Relaxed structures: Cmcm FeAl6(111) on Pm-3m Na3OCl(100)

2 cells of FeAl6(111) on 5 of Na3OCl(100), with [11-2] along [012]; the film is strained by +4.5% and −2.8% in the plane and +0.2% along its normal. The learned potential PET-MAD placed the film on the substrate, for up to three pairs of terminations. DFT then relaxed up to 6 Å on each side of the interface, with the rest of the substrate held and the rest of the film rigid, and the same atoms of each slab alone.

The interface (72 Al, 25 Cl, 12 Fe, 75 Na and 25 O atoms), relaxed in r2SCAN+rVV10:
209
Lattice="4.4327 8.8654 0 -8.8654 4.4327 0 0 0 48" pbc="T T F"
Na -2.216 2.217 7.342
Na -6.649 6.65 7.342
Na -2.216 6.65 7.342
Na 2.217 6.65 7.342
Na -2.216 11.082 7.342
Cl -4.441 4.435 7.448
Cl -0.008 4.435 7.448
Cl -4.441 8.867 7.448
Cl -0.008 8.867 7.448
Cl 4.425 8.867 7.448
Na -4.434 2.222 9.534
O -2.217 2.218 9.519
Na -0.001 2.222 9.534
Na -6.661 4.434 9.539
Na -2.228 4.434 9.539
Na 2.204 4.435 9.539
O -6.65 6.651 9.519
Na -4.434 6.655 9.534
O -2.217 6.651 9.519
Na -0.001 6.655 9.534
O 2.216 6.651 9.519
Na -2.228 8.867 9.539
Na 2.204 8.867 9.539
Na -4.434 11.087 9.534
O -2.217 11.084 9.519
Cl -0.004 0.008 11.744
Na -2.222 2.21 11.739
Cl -4.436 4.44 11.744
Cl -0.004 4.44 11.744
Na -6.655 6.643 11.739
Na -2.222 6.643 11.739
Na 2.211 6.643 11.739
Cl -4.436 8.873 11.744
Cl -0.004 8.873 11.744
Na -2.222 11.075 11.739
Na -4.433 2.216 13.952
O -2.216 2.216 13.952
Na 0 2.216 13.952
Na -6.649 4.433 13.952
Na -2.216 4.433 13.952
Na 2.216 4.433 13.952
O -6.649 6.649 13.952
Na -4.433 6.649 13.952
O -2.216 6.649 13.952
Na 0 6.649 13.952
O 2.216 6.649 13.952
Na -2.216 8.865 13.952
Na 2.216 8.865 13.952
Na -4.433 11.082 13.952
O -2.216 11.082 13.952
Cl 0 0 16.169
Na -2.216 2.216 16.169
Cl -4.433 4.433 16.169
Cl 0 4.433 16.169
Na -6.649 6.649 16.169
Na -2.216 6.649 16.169
Na 2.216 6.649 16.169
Cl -4.433 8.865 16.169
Cl 0 8.865 16.169
Na -2.216 11.082 16.169
Na -4.433 2.216 18.385
O -2.216 2.216 18.385
Na 0 2.216 18.385
Na -6.649 4.433 18.385
Na -2.216 4.433 18.385
Na 2.216 4.433 18.385
O -6.649 6.649 18.385
Na -4.433 6.649 18.385
O -2.216 6.649 18.385
Na 0 6.649 18.385
O 2.216 6.649 18.385
Na -2.216 8.865 18.385
Na 2.216 8.865 18.385
Na -4.433 11.082 18.385
O -2.216 11.082 18.385
Cl 0 0 20.601
Na -2.216 2.216 20.601
Cl -4.433 4.433 20.601
Cl 0 4.433 20.601
Na -6.649 6.649 20.601
Na -2.216 6.649 20.601
Na 2.216 6.649 20.601
Cl -4.433 8.865 20.601
Cl 0 8.865 20.601
Na -2.216 11.082 20.601
Na -4.433 2.216 22.817
O -2.216 2.216 22.817
Na 0 2.216 22.817
Na -6.649 4.433 22.817
Na -2.216 4.433 22.817
Na 2.216 4.433 22.817
O -6.649 6.649 22.817
Na -4.433 6.649 22.817
O -2.216 6.649 22.817
Na 0 6.649 22.817
O 2.216 6.649 22.817
Na -2.216 8.865 22.817
Na 2.216 8.865 22.817
Na -4.433 11.082 22.817
O -2.216 11.082 22.817
Cl -8.67 4.335 24.768
Cl -0.076 8.862 24.778
Cl -0.026 4.516 24.939
Cl -4.411 4.418 24.954
Na -2.134 6.404 25.022
Na 2.411 6.972 25.035
Na -2.022 11.191 25.017
Na -2.295 2.317 25.114
Na -6.982 6.558 25.085
Cl -4.722 8.768 25.124
Na -2.381 8.748 26.658
Na 1.776 4.106 27.106
Na -0.788 0.78 27.194
Na 0.33 6.581 27.207
O 2.462 7.626 27.177
O -2.06 10.831 27.246
Na -7.066 4.347 27.263
O -1.927 6.706 27.254
Na 0.72 9.291 27.308
O 1.019 2.095 27.437
Na -1.677 4.375 27.351
Na -4.276 6.646 27.441
Na -4.461 10.678 27.39
O -2.414 2.238 27.52
Na -4.51 3.094 27.537
Al 2.398 7.637 28.982
Al -2.032 10.278 29.024
Al -1.828 7.069 29.068
Al 1.007 2.229 29.245
Al -2.282 2.092 29.368
Al -6.14 9.389 29.628
Al -3.64 4.7 29.785
Al -6.42 4.286 29.95
Fe 0.681 6.272 30
Fe -3.733 8.648 29.963
Al -0.948 4.541 30.13
Al -5.39 6.805 30.111
Al 0.251 8.705 30.23
Al -0.372 0.274 30.493
Al -4.125 11.018 30.515
Al -4.623 2.443 30.768
Fe -0.538 2.483 31.498
Al -3.349 6.705 31.64
Al 1.077 4.403 31.65
Fe -4.955 4.75 31.828
Al -0.682 6.753 31.816
Al 2.121 7.125 31.827
Al -2.222 9.318 31.815
Al -5.013 8.899 31.929
Al 1.91 9.965 32.096
Al -2.57 3.939 32.246
Al -7.027 6.178 32.194
Al -2.497 12.162 32.281
Al -0.292 0.677 33.417
Al -4.695 2.916 33.528
Al -0.188 8.897 33.556
Al -4.655 11.126 33.555
Al -0.41 3.581 33.858
Al -4.867 5.898 33.933
Al -1.987 6.268 33.959
Al -6.445 8.494 33.971
Al 0.691 6.199 34.13
Fe 2.239 8.168 34.11
Fe -2.177 10.371 34.126
Al -3.724 8.434 34.176
Al -2.637 1.615 34.81
Al -7.07 3.831 34.81
Al -2.954 4.193 35.217
Al -7.386 6.409 35.217
Al 2.64 6.226 35.837
Al -1.793 8.442 35.837
Fe 1.042 4.292 35.885
Fe -3.39 6.509 35.885
Al 0.893 8.343 36.052
Al 3.715 8.829 36.121
Al -3.54 10.559 36.052
Al -0.717 11.045 36.121
Al -0.908 2.872 36.496
Al -5.341 5.088 36.496
Al -0.943 5.776 36.486
Al -5.376 7.992 36.486
Al -3.116 1.794 37.831
Al -7.549 4.011 37.831
Al -3.124 4.739 37.806
Al -7.557 6.955 37.806
Al 1.182 5.361 38.112
Al -3.251 7.577 38.112
Al -0.418 8.002 38.173
Al -4.851 10.218 38.173
Fe -0.69 1.117 38.312
Fe -5.122 3.333 38.312
Al 2.325 7.942 38.362
Al -2.108 10.158 38.362
Al -1.048 3.354 39.221
Al -5.481 5.57 39.221
Al -1.374 5.91 39.627
Al -5.806 8.127 39.627
Fe 2.631 6.041 40.006
Fe -1.802 8.258 40.006
Al -3.58 3.827 40.29
Al -8.013 6.043 40.29
Al -0.334 10.177 40.314
Al -4.767 12.393 40.314
Al -2.089 1.171 40.358
Al -6.522 3.388 40.358
Al 0.665 7.509 40.6
Al -3.768 9.726 40.6
Al 0.839 4.571 40.708
Al -3.593 6.787 40.708

The strained slab of Cmcm FeAl6(111) alone (72 Al and 12 Fe atoms), relaxed in r2SCAN+rVV10:
84
Lattice="4.4327 8.8654 0 -8.8654 4.4327 0 0 0 25.6" pbc="T T F"
Al 2.472 7.848 7.069
Al -1.961 10.065 7.069
Al -1.771 7.189 7.202
Al -6.204 9.404 7.202
Al 0.889 2.419 7.402
Al -3.545 4.632 7.401
Al -2.016 1.947 7.486
Al -6.446 4.164 7.486
Al -0.888 4.531 7.564
Al -5.319 6.747 7.561
Fe 0.673 6.376 7.81
Fe -3.759 8.592 7.809
Al 0.269 8.746 8.182
Al -4.165 10.962 8.184
Al -0.113 0.223 8.546
Al -4.547 2.438 8.549
Al 0.977 4.462 9.426
Al -3.455 6.678 9.425
Fe -0.482 2.46 9.5
Fe -4.915 4.676 9.502
Al -0.699 6.664 9.65
Al -5.132 8.878 9.65
Al 2.112 7.055 9.695
Al -2.32 9.271 9.695
Al -2.486 3.979 9.916
Al -6.918 6.196 9.915
Al 1.973 9.921 9.988
Al -2.46 12.139 9.988
Al -0.232 0.697 11.293
Al -4.665 2.914 11.294
Al -0.179 8.888 11.324
Al -4.612 11.103 11.323
Al -0.425 3.607 11.69
Al -4.858 5.823 11.69
Al -2.025 6.27 11.749
Al -6.457 8.487 11.749
Fe 2.264 8.145 11.92
Fe -2.169 10.361 11.92
Al 0.676 6.203 11.96
Al -3.757 8.419 11.96
Al -2.63 1.602 12.605
Al -7.063 3.818 12.605
Al -2.946 4.18 13.011
Al -7.379 6.396 13.011
Al 2.647 6.213 13.631
Al -1.786 8.429 13.631
Fe 1.05 4.279 13.679
Fe -3.383 6.496 13.679
Al 0.9 8.329 13.847
Al -3.533 10.546 13.847
Al 3.723 8.816 13.916
Al -0.71 11.032 13.916
Al -0.901 2.858 14.29
Al -5.334 5.075 14.29
Al -0.936 5.763 14.28
Al -5.369 7.979 14.28
Al -3.109 1.781 15.625
Al -7.542 3.998 15.625
Al -3.117 4.726 15.601
Al -7.55 6.942 15.601
Al 1.189 5.348 15.906
Al -3.243 7.564 15.906
Al -0.411 7.989 15.967
Al -4.844 10.205 15.967
Fe -0.683 1.103 16.106
Fe -5.115 3.32 16.106
Al 2.332 7.929 16.157
Al -2.101 10.145 16.157
Al -1.041 3.34 17.016
Al -5.474 5.557 17.016
Al -1.367 5.897 17.421
Al -5.799 8.114 17.421
Fe 2.638 6.028 17.8
Fe -1.794 8.244 17.8
Al -3.573 3.814 18.084
Al -8.006 6.03 18.084
Al -0.327 10.163 18.108
Al -4.76 12.38 18.108
Al -2.082 1.158 18.152
Al -6.514 3.375 18.152
Al 0.672 7.496 18.395
Al -3.761 9.713 18.395
Al 0.847 4.558 18.502
Al -3.586 6.774 18.502

The interface (72 Al, 25 Cl, 12 Fe, 75 Na and 25 O atoms), relaxed in r2SCAN+rVV10:
209
Lattice="4.4327 8.8654 0 -8.8654 4.4327 0 0 0 48" pbc="T T F"
Na -4.432 2.216 7.06
O -2.22 2.216 7.096
Na 0.001 2.216 7.06
Na -6.647 4.433 7.058
Na -2.214 4.433 7.058
O -6.653 6.649 7.096
Na -4.432 6.649 7.06
O -2.22 6.649 7.096
Na 0.001 6.649 7.06
O 2.213 6.649 7.096
Na -6.647 8.866 7.058
Na -2.214 8.866 7.058
Na 2.219 8.866 7.058
Na -4.432 11.082 7.06
O -2.22 11.081 7.096
Cl -0.008 0.006 9.259
Na -2.221 2.211 9.308
Cl -4.441 4.439 9.259
Cl -0.008 4.439 9.259
Na -6.654 6.644 9.308
Na -2.221 6.644 9.308
Na 2.211 6.644 9.308
Cl -4.441 8.871 9.259
Cl -0.008 8.871 9.259
Na -2.221 11.077 9.308
Na -4.433 2.216 11.527
O -2.216 2.216 11.527
Na 0 2.216 11.527
Na -6.649 4.433 11.527
Na -2.216 4.433 11.527
Na 2.216 4.433 11.527
O -6.649 6.649 11.527
Na -4.433 6.649 11.527
O -2.216 6.649 11.527
Na 0 6.649 11.527
O 2.216 6.649 11.527
Na -2.216 8.865 11.527
Na 2.216 8.865 11.527
Na -4.433 11.082 11.527
O -2.216 11.082 11.527
Cl 0 0 13.743
Na -2.216 2.216 13.743
Cl -4.433 4.433 13.743
Cl 0 4.433 13.743
Na -6.649 6.649 13.743
Na -2.216 6.649 13.743
Na 2.216 6.649 13.743
Cl -4.433 8.865 13.743
Cl 0 8.865 13.743
Na -2.216 11.082 13.743
Na -4.433 2.216 15.96
O -2.216 2.216 15.96
Na 0 2.216 15.96
Na -6.649 4.433 15.96
Na -2.216 4.433 15.96
Na 2.216 4.433 15.96
O -6.649 6.649 15.96
Na -4.433 6.649 15.96
O -2.216 6.649 15.96
Na 0 6.649 15.96
O 2.216 6.649 15.96
Na -2.216 8.865 15.96
Na 2.216 8.865 15.96
Na -4.433 11.082 15.96
O -2.216 11.082 15.96
Cl 0 0 18.176
Na -2.216 2.216 18.176
Cl -4.433 4.433 18.176
Cl 0 4.433 18.176
Na -6.649 6.649 18.176
Na -2.216 6.649 18.176
Na 2.216 6.649 18.176
Cl -4.433 8.865 18.176
Cl 0 8.865 18.176
Na -2.216 11.082 18.176
Na -4.433 2.216 20.392
O -2.216 2.216 20.392
Na 0 2.216 20.392
Na -6.649 4.433 20.392
Na -2.216 4.433 20.392
Na 2.216 4.433 20.392
O -6.649 6.649 20.392
Na -4.433 6.649 20.392
O -2.216 6.649 20.392
Na 0 6.649 20.392
O 2.216 6.649 20.392
Na -2.216 8.865 20.392
Na 2.216 8.865 20.392
Na -4.433 11.082 20.392
O -2.216 11.082 20.392
Na -2.29 2.159 22.594
Cl -4.417 4.432 22.606
Cl -0.003 4.469 22.578
Na -6.561 6.645 22.566
Na -2.232 6.741 22.63
Na 2.246 6.705 22.621
Cl -4.43 8.882 22.618
Cl 0.001 8.852 22.625
Na -2.232 10.987 22.635
Cl -4.451 13.257 22.585
Na -0.002 2.206 24.622
Na -6.66 4.436 24.684
Na -2.197 4.432 24.735
Na 2.174 4.419 24.662
O -6.64 6.648 24.745
O -2.21 2.2 24.796
Na -4.417 2.275 24.834
Na -0.005 6.587 24.754
Na -4.436 6.578 24.85
O 2.212 6.628 24.883
O -2.213 6.682 24.89
Na 2.284 8.85 24.899
Na -4.434 11.123 24.878
O -2.211 11.073 24.898
Na -2.21 8.878 25.002
Cl -0.013 4.391 26.599
Cl -8.783 4.474 26.665
Cl -4.36 4.409 26.755
Na -6.901 6.678 26.926
Na -2.041 2.303 27.014
Na 2.093 6.33 27.107
Na -2.321 6.439 27.123
Cl -4.569 8.622 27.051
Cl 0.2 9.168 27.08
Na -2.138 11.513 27.099
Al -0.272 9.249 29.369
Al -4.543 8.76 29.458
Al -4.731 11.615 29.636
Al -0.105 6.414 29.801
Al -0.32 1.26 30.039
Al -4.875 3.471 30.037
Al 0.836 3.808 30.001
Al -1.817 4.058 30.022
Al -6.377 6.083 29.96
Fe 2.339 5.696 30.319
Al -3.75 6.127 30.266
Fe -2.08 7.859 30.3
Al -2.43 10.263 30.49
Al 1.914 8.051 30.746
Al -2.922 1.769 30.92
Al -7.373 3.932 31.149
Al -6.205 8.175 31.882
Fe -3.284 4.005 31.961
Al -1.798 6.037 32.004
Fe -7.709 6.208 32.069
Al -3.488 8.312 32.102
Al 0.976 5.918 32.183
Al -0.671 8.617 32.165
Al -5.09 10.794 32.22
Al -0.831 3.291 32.464
Al -5.314 5.499 32.504
Al 3.594 9.256 32.519
Al -0.836 11.442 32.509
Al -3.018 2.212 33.771
Al -7.474 4.445 33.837
Al 1.452 8.192 33.83
Al -2.98 10.414 33.87
Al 1.242 2.946 34.208
Al -3.208 5.125 34.205
Al -4.787 7.799 34.244
Al -0.373 5.595 34.272
Al -2.106 7.733 34.447
Fe -0.528 9.685 34.417
Fe -4.966 11.89 34.444
Al 2.328 5.523 34.487
Al -0.983 0.92 35.117
Al -5.416 3.136 35.117
Al -1.299 3.498 35.523
Al -5.732 5.715 35.523
Al -0.139 7.747 36.143
Al -4.572 9.964 36.143
Fe -1.736 5.814 36.191
Fe -6.169 8.03 36.191
Al 2.547 7.648 36.359
Al -1.886 9.864 36.359
Al 0.937 10.35 36.428
Al -3.496 12.567 36.428
Al 0.746 2.177 36.802
Al -3.687 4.393 36.802
Al 0.711 5.081 36.792
Al -3.722 7.298 36.792
Al -1.462 1.1 38.138
Al -5.895 3.316 38.138
Al -1.47 4.045 38.113
Al -5.903 6.261 38.113
Al -1.596 6.883 38.418
Al -6.029 9.099 38.418
Al 1.236 7.307 38.479
Al -3.197 9.524 38.479
Fe -3.468 2.638 38.618
Fe -7.901 4.855 38.618
Al -0.454 9.463 38.669
Al -4.886 11.68 38.669
Al 0.606 2.659 39.528
Al -3.827 4.875 39.528
Al 0.281 5.216 39.934
Al -4.152 7.432 39.934
Fe -0.147 7.563 40.312
Fe -4.58 9.779 40.312
Al -1.926 3.132 40.596
Al -6.359 5.348 40.596
Al 1.32 9.482 40.62
Al -3.113 11.698 40.62
Al -0.435 0.477 40.664
Al -4.867 2.693 40.664
Al 2.319 6.815 40.907
Al -2.114 9.031 40.907
Al -1.939 6.093 41.014
Al -6.372 8.309 41.014
